Relaxed structures from a DFT study of an O vacancy holding one H in amorphous Ga-Zn oxide (Ga:Zn = 2:1)

They can include metastable forms and reference structures, such as a clean host or a free molecule. Learned potentials proposed many of the starting structures, and made any amorphous part.

A periodic cell (Ga48HO95Zn24, charge +1), relaxed in r2SCAN:
168
Lattice="12.6909 0 0 0 12.6909 0 0 0 12.6909" pbc="T T T"
Ga 10.469 1.88 0.079
Ga 10.383 11.499 0.194
O 3.961 2.501 0.265
O 3.307 6.201 0.312
O 5.362 9.295 0.326
O 11.471 0.328 0.428
O 8.196 9.888 0.35
Ga 7.689 0.658 0.519
Ga 5.662 3.073 0.481
Ga 7.51 5.558 0.613
O 7.305 7.363 0.582
O 1.154 4.191 0.739
Ga 8.952 8.23 0.658
Zn 1.056 10.295 0.883
O 3.388 11.988 0.856
O 8.864 1.948 1.035
Ga 2.338 2.82 1.009
O 2.681 9.1 1.168
Ga 4.126 10.325 1.192
O 12.338 8.904 1.413
O 11.592 5.796 1.492
O 11.353 2.648 1.581
O 1.491 1.421 1.85
Ga 12.336 4.133 1.83
Ga 0.207 7.17 1.905
Zn 5.934 8.13 1.908
O 10.048 10.749 1.887
O 7.109 12.231 1.888
Ga 3.243 5.764 2.08
Ga 12.394 0.594 2.221
Ga 8.115 10.638 2.163
O 0.638 11.576 2.249
O 6.067 3.107 2.313
O 9.646 8.053 2.342
Ga 2.696 0.127 2.442
O 8.001 5.397 2.361
O 3.251 3.936 2.503
O 1.804 6.741 2.717
Ga 11.051 9.197 2.736
Zn 9.665 2.039 2.797
O 4.587 6.943 2.829
O 4.263 1.067 2.903
O 7.087 9.27 2.947
O 4.378 10.017 2.991
O 10.683 0.472 3.074
Zn 3.06 8.449 3.077
Zn 5.872 0.015 3.262
Ga 7.302 4.034 3.319
Ga 4.497 2.847 3.352
O 0.025 4.162 3.59
Zn 8.974 6.665 3.576
O 11.975 7.562 3.654
O 8.485 2.826 4.051
O 11.577 10.373 4.137
Ga 0.882 10.885 4.06
O 8.561 11.014 4.05
Ga 10.239 11.761 4.12
O 2.488 11.947 4.052
O 0.316 0.963 4.167
O 1.613 9.149 4.211
O 9.984 5.278 4.457
Zn 11.779 5.681 4.532
Zn 5.238 6.235 4.494
Ga 12.636 2.663 4.607
Ga 7.733 9.46 4.676
Zn 4.037 10.938 4.682
O 6.636 4.932 4.77
Ga 0.563 7.864 4.987
O 5.059 2.878 5.062
O 8.399 7.807 5.072
O 5.494 12.315 5.116
Ga 9.462 3.792 5.325
O 10.953 2.672 5.478
O 3.558 5.452 5.471
O 0.652 6.132 5.595
Zn 1.56 0.389 5.676
O 1.168 3.142 5.888
Ga 1.913 4.846 5.906
O 10.381 12.287 5.9
O 0.798 11.2 5.968
Zn 4.759 1.303 6.081
O 6.627 9.892 6.121
Ga 6.455 3.718 6.233
O 5.424 7.211 6.177
O 3.697 9.75 6.154
Zn 11.665 10.279 6.264
Ga 10.93 1.199 6.582
O 0.014 8.614 6.624
O 9.656 9.701 6.595
O 3.067 0.837 6.728
Ga 5.18 8.903 6.734
Ga 6.301 11.653 6.669
O 8.38 4.042 6.767
Ga 9.14 7.945 6.757
Zn 1.9 9.842 6.869
O 6.459 2.031 7.084
Ga 4.364 5.972 7.061
O 10.495 6.71 7.069
O 7.932 12.325 7.086
O 0.008 1.062 7.233
Ga 9.454 11.325 7.476
O 5.57 4.685 7.595
Ga 0.916 2.896 7.781
O 2.057 4.491 7.75
Zn 9.061 5.424 7.898
Ga 7.896 1.328 7.956
O 9.751 1.503 7.979
Ga 11.884 7.599 7.981
O 11.366 11.207 8.024
O 5.125 11.782 8.059
O 8.083 7.23 8.159
O 3.347 6.835 8.314
Ga 12.659 12.359 8.506
Zn 3.31 0.524 8.555
O 12.031 3.434 8.589
O 5.345 8.751 8.611
O 1.996 9.192 8.665
Ga 1.946 5.844 8.973
O 0.238 6.467 8.978
O 1.962 2.12 9.125
Ga 6.663 7.611 9.274
O 9.131 11.012 9.309
Ga 5.997 4.432 9.387
O 10.953 8.401 9.363
Ga 3.605 8.532 9.357
O 1.683 12.207 9.363
Zn 10.899 2.104 9.452
Zn 11.716 5.04 9.543
O 7.433 0.79 9.66
O 7.584 3.599 9.716
O 9.763 5.461 9.734
Zn 10.928 10.297 9.808
H 0.04 10.547 9.848
Ga 4.983 11.383 9.842
O 12.06 0.643 10.02
O 5.853 6.143 10.056
Zn 9.426 7.55 10.139
Ga 1.668 10.373 10.088
O 4.848 3.291 10.222
O 4.34 0.407 10.337
O 3.624 10.274 10.337
Ga 1.075 1.09 10.428
Zn 5.938 1.705 10.409
Ga 8.09 11.957 10.416
Zn 2.981 3.169 10.477
O 2.136 4.942 10.601
O 7.622 8.37 10.646
Ga 8.967 4.076 10.752
O 3.469 7.583 10.912
O 6.501 11.047 10.877
O 10.108 2.648 11.137
O 11.953 4.99 11.496
Zn 4.652 6.075 11.616
O 1.265 9.54 11.749
O 11.008 10.285 11.738
O 1.966 1.797 11.79
Ga 6.796 9.489 11.881
Ga 1.024 5.352 11.982
Zn 12.061 8.693 12.014
O 10.224 7.55 12.134
O 8.86 12.395 12.083
Zn 3.676 0.674 12.156
O 6.366 1.568 12.365
O 9.038 4.957 12.406
Ga 2.457 7.981 12.373
Ga 10.703 5.806 12.537
O 6.021 4.775 12.615
O 0.769 7.086 12.6

A periodic cell (Ga48HO95Zn24, charge +1), relaxed in HSE06:
168
Lattice="12.6909 0 0 0 12.6909 0 0 0 12.6909" pbc="T T T"
Ga 10.474 1.883 0.081
Ga 10.379 11.504 0.192
O 3.975 2.473 0.296
O 3.304 6.204 0.302
O 5.367 9.305 0.325
O 11.463 0.328 0.436
O 8.192 9.883 0.356
Ga 7.695 0.658 0.517
Ga 5.665 3.074 0.491
Ga 7.512 5.556 0.63
O 7.305 7.356 0.602
O 1.157 4.176 0.726
Ga 8.942 8.228 0.671
Zn 1.048 10.284 0.876
O 3.405 11.983 0.866
O 8.876 1.933 1.037
Ga 2.34 2.805 0.991
O 2.674 9.099 1.151
Ga 4.12 10.314 1.192
O 12.331 8.898 1.405
O 11.608 5.787 1.488
O 11.354 2.654 1.569
O 1.497 1.402 1.831
Ga 12.347 4.123 1.82
Ga 0.207 7.172 1.895
Zn 5.927 8.143 1.917
O 10.044 10.75 1.879
O 7.125 12.242 1.895
Ga 3.245 5.763 2.065
Ga 12.405 0.576 2.222
Ga 8.119 10.644 2.163
O 0.628 11.561 2.25
O 6.07 3.111 2.32
O 9.645 8.059 2.349
Ga 2.713 0.132 2.441
O 8.007 5.389 2.372
O 3.256 3.938 2.49
O 1.804 6.737 2.693
Ga 11.05 9.2 2.726
Zn 9.678 2.029 2.795
O 4.585 6.924 2.827
O 4.267 1.071 2.919
O 7.089 9.285 2.947
O 4.373 9.98 2.981
O 10.705 0.468 3.088
Zn 3.043 8.432 3.065
Zn 5.892 0.045 3.268
Ga 4.496 2.855 3.347
Ga 7.305 4.03 3.328
O 0.02 4.141 3.579
Zn 8.979 6.663 3.59
O 11.98 7.561 3.64
O 8.502 2.835 4.044
O 8.574 11.009 4.048
O 2.495 11.93 4.031
O 11.575 10.366 4.13
Ga 0.887 10.874 4.051
Ga 10.248 11.755 4.123
O 0.344 0.973 4.157
O 1.606 9.137 4.217
O 9.992 5.286 4.487
Zn 11.794 5.673 4.489
Zn 5.214 6.214 4.503
Ga 12.635 2.657 4.614
Ga 7.734 9.465 4.67
Zn 4.047 10.922 4.665
O 6.629 4.922 4.771
Ga 0.54 7.869 4.991
O 5.062 2.878 5.053
O 8.401 7.821 5.077
O 5.504 12.304 5.112
Ga 9.467 3.791 5.329
O 10.951 2.659 5.478
O 3.55 5.433 5.496
O 0.653 6.136 5.574
Zn 1.569 0.376 5.67
O 1.148 3.153 5.899
Ga 1.899 4.852 5.92
O 10.384 12.283 5.899
O 0.804 11.194 5.951
Zn 4.763 1.3 6.064
O 3.709 9.748 6.149
O 6.624 9.886 6.114
Ga 6.457 3.719 6.238
O 5.402 7.205 6.177
Zn 11.67 10.293 6.269
Ga 10.929 1.192 6.586
O 0.002 8.614 6.626
O 9.662 9.703 6.613
O 3.075 0.833 6.721
Ga 5.183 8.896 6.731
Ga 6.302 11.642 6.665
O 8.382 4.049 6.763
Ga 9.129 7.957 6.763
Zn 1.912 9.836 6.854
O 6.472 2.029 7.069
Ga 4.361 5.966 7.074
O 10.479 6.732 7.095
O 7.931 12.315 7.08
O 12.689 1.059 7.246
Ga 9.456 11.326 7.477
O 5.57 4.682 7.602
Ga 0.894 2.901 7.785
O 2.028 4.498 7.758
Ga 7.894 1.313 7.946
Zn 9.054 5.439 7.898
O 9.746 1.496 7.975
Ga 11.87 7.614 7.992
O 11.365 11.224 8.028
O 5.137 11.776 8.057
O 8.07 7.242 8.159
O 3.339 6.828 8.32
Zn 3.302 0.524 8.55
Ga 12.653 12.367 8.53
O 12.019 3.434 8.599
O 5.339 8.738 8.604
O 2.003 9.199 8.659
Ga 1.93 5.853 8.972
O 0.225 6.471 8.968
O 1.956 2.126 9.114
Ga 6.659 7.615 9.281
O 9.128 11.029 9.306
Ga 5.996 4.436 9.394
O 10.96 8.404 9.39
Ga 3.604 8.534 9.355
O 1.683 12.217 9.373
Zn 10.89 2.098 9.456
Zn 11.707 5.045 9.547
O 7.431 0.791 9.651
O 7.574 3.609 9.747
O 9.752 5.462 9.742
Zn 10.913 10.302 9.809
H 0.048 10.575 9.842
Ga 4.987 11.387 9.836
O 12.074 0.661 10.035
O 5.852 6.146 10.053
Ga 1.673 10.373 10.081
O 4.844 3.298 10.22
Zn 9.425 7.546 10.152
O 4.35 0.406 10.335
O 3.626 10.28 10.319
Ga 1.09 1.1 10.426
Zn 5.944 1.714 10.417
Zn 2.976 3.188 10.446
Ga 8.084 11.964 10.412
O 2.117 4.952 10.595
O 7.611 8.367 10.656
Ga 8.966 4.081 10.765
O 3.475 7.598 10.914
O 6.504 11.043 10.865
O 10.106 2.655 11.145
O 11.947 5 11.501
Zn 4.66 6.09 11.62
O 1.262 9.536 11.734
O 11.017 10.3 11.738
O 1.988 1.81 11.779
Ga 6.798 9.498 11.884
Ga 1.016 5.351 11.983
Zn 12.053 8.696 12.001
O 8.851 12.387 12.081
Zn 3.689 0.67 12.156
O 10.215 7.548 12.152
O 6.384 1.582 12.37
O 9.037 4.963 12.415
Ga 2.447 7.978 12.362
Ga 10.7 5.808 12.546
O 6.025 4.774 12.635
O 0.768 7.083 12.594
